Relaxed structures from a DFT study of Cl at the Σ9 (221)[1-10] symmetric tilt grain boundary in fcc Ir

They can include metastable forms and reference structures, such as a clean host or a free molecule. Learned potentials proposed many of the starting structures, and made any amorphous part.

A bicrystal and its third vector (ClIr151), relaxed in r2SCAN:
152
Lattice="5.4376 8.1564 0.005 -5.4376 8.1564 0.005 0 0.0153 24.9798" pbc="T T T"
Ir -3.398 6.173 0.543
Ir -0.681 6.173 0.543
Ir 2.039 6.175 0.545
Ir -0.68 14.332 0.545
Ir -4.757 8.355 1.175
Ir -2.039 8.356 1.176
Ir 0.679 8.355 1.17
Ir 3.398 8.356 1.168
Ir -0.682 2.535 1.714
Ir -3.399 10.693 1.721
Ir -0.68 10.693 1.716
Ir 2.04 10.692 1.719
Ir -2.039 4.753 2.398
Ir 0.68 4.757 2.405
Ir -2.039 12.91 2.402
Ir 0.679 12.914 2.405
Ir -3.396 7.02 3.055
Ir -0.682 7.02 3.055
Ir 2.039 7.019 3.056
Ir -0.68 15.176 3.056
Ir 0.68 1.143 3.671
Ir -2.039 9.298 3.692
Ir 0.679 9.3 3.671
Ir 3.398 9.296 3.674
Ir -0.679 3.396 4.303
Ir 2.038 3.397 4.306
Ir -0.679 11.554 4.306
Ir 2.037 11.552 4.308
Ir -2.039 5.659 4.969
Ir 0.68 5.663 4.971
Ir 3.398 5.662 4.971
Ir 0.678 13.82 4.971
Ir -3.408 7.945 5.606
Ir -0.671 7.945 5.606
Ir 2.039 7.955 5.597
Ir 4.757 7.955 5.592
Ir 0.682 2.039 6.239
Ir -2.039 10.193 6.228
Ir 0.676 10.196 6.239
Ir 3.398 10.196 6.243
Ir -0.678 4.283 6.87
Ir 2.047 4.279 6.884
Ir -0.688 12.435 6.884
Ir 2.037 12.439 6.875
Ir -2.039 6.584 7.491
Ir 0.676 6.573 7.497
Ir 3.398 6.567 7.499
Ir 0.683 14.73 7.497
Ir -3.4 8.842 8.184
Ir -0.679 8.842 8.179
Ir 2.039 8.842 8.169
Ir 4.758 8.842 8.17
Ir 0.702 2.943 8.813
Ir -2.039 11.091 8.827
Ir 0.657 11.1 8.813
Ir 3.398 11.094 8.799
Ir -3.393 5.228 9.402
Ir -0.686 5.228 9.402
Ir 2.027 5.223 9.399
Ir -0.668 13.379 9.398
Ir -4.767 7.478 10.082
Ir -2.04 7.485 10.063
Ir 0.688 7.478 10.087
Ir 3.398 7.459 10.055
Ir -0.676 1.542 10.756
Ir -3.415 9.69 10.77
Ir -0.665 9.689 10.765
Ir 2.035 9.698 10.761
Ir -2.039 3.897 11.304
Ir 0.609 3.857 11.28
Ir 0.75 12.014 11.28
Ir -3.395 6.07 11.932
Ir -0.684 6.07 11.932
Ir 2.005 6.09 11.932
Ir -0.646 14.248 11.932
Cl -2.038 12.282 11.97
Ir 0.687 2.007 13.033
Ir -2.04 10.151 13.013
Ir 0.671 10.164 13.033
Ir 3.398 10.16 13.035
Ir -3.397 7.974 13.651
Ir -0.683 7.974 13.651
Ir 2.033 7.986 13.658
Ir 4.763 7.986 13.653
Ir -2.04 5.65 14.21
Ir 0.673 5.657 14.228
Ir 0.686 13.814 14.228
Ir 3.398 5.697 14.288
Ir -0.678 3.429 14.887
Ir 2.03 3.422 14.926
Ir -0.672 11.578 14.926
Ir 2.036 11.585 14.893
Ir 3.398 9.318 15.539
Ir 0.685 1.165 15.552
Ir -2.04 9.315 15.562
Ir 0.673 9.322 15.552
Ir -3.397 7.041 16.172
Ir -0.682 7.041 16.172
Ir 2.034 7.047 16.181
Ir -0.675 15.204 16.18
Ir -2.04 4.783 16.797
Ir 0.677 4.781 16.809
Ir -2.04 12.936 16.819
Ir 0.681 12.937 16.809
Ir -0.683 2.515 17.464
Ir -3.401 10.67 17.488
Ir -0.678 10.67 17.483
Ir 2.041 10.671 17.469
Ir -4.757 8.388 18.111
Ir -2.04 8.386 18.1
Ir 0.678 8.388 18.106
Ir 3.398 8.39 18.102
Ir -3.398 6.141 18.733
Ir -0.681 6.141 18.733
Ir 2.037 6.144 18.741
Ir -0.679 14.3 18.741
Ir -2.04 3.898 19.367
Ir 0.679 3.9 19.377
Ir -2.04 12.056 19.378
Ir 0.679 12.056 19.377
Ir -0.681 1.612 19.997
Ir -3.397 9.769 20.016
Ir -0.682 9.769 20.011
Ir 2.039 9.768 20.002
Ir -4.758 7.5 20.666
Ir -2.04 7.501 20.668
Ir 0.679 7.5 20.671
Ir 3.398 7.499 20.665
Ir -3.398 5.244 21.299
Ir -0.681 5.244 21.299
Ir 2.038 5.244 21.305
Ir -0.679 13.4 21.305
Ir 0.68 2.968 21.923
Ir -2.04 11.122 21.928
Ir 0.679 11.124 21.923
Ir 3.398 11.124 21.92
Ir -3.398 8.858 22.581
Ir -0.681 8.858 22.576
Ir 2.039 8.86 22.572
Ir 4.758 8.86 22.572
Ir 3.398 6.637 23.25
Ir -2.04 6.637 23.255
Ir 0.679 6.637 23.257
Ir 0.679 14.793 23.257
Ir -0.68 4.304 23.809
Ir 2.039 4.304 23.812
Ir -0.68 12.46 23.812
Ir 2.039 12.46 23.814
Ir 0.679 2.12 24.432
Ir -2.04 10.276 24.435
Ir 0.68 10.277 24.432
Ir 3.398 10.277 24.429
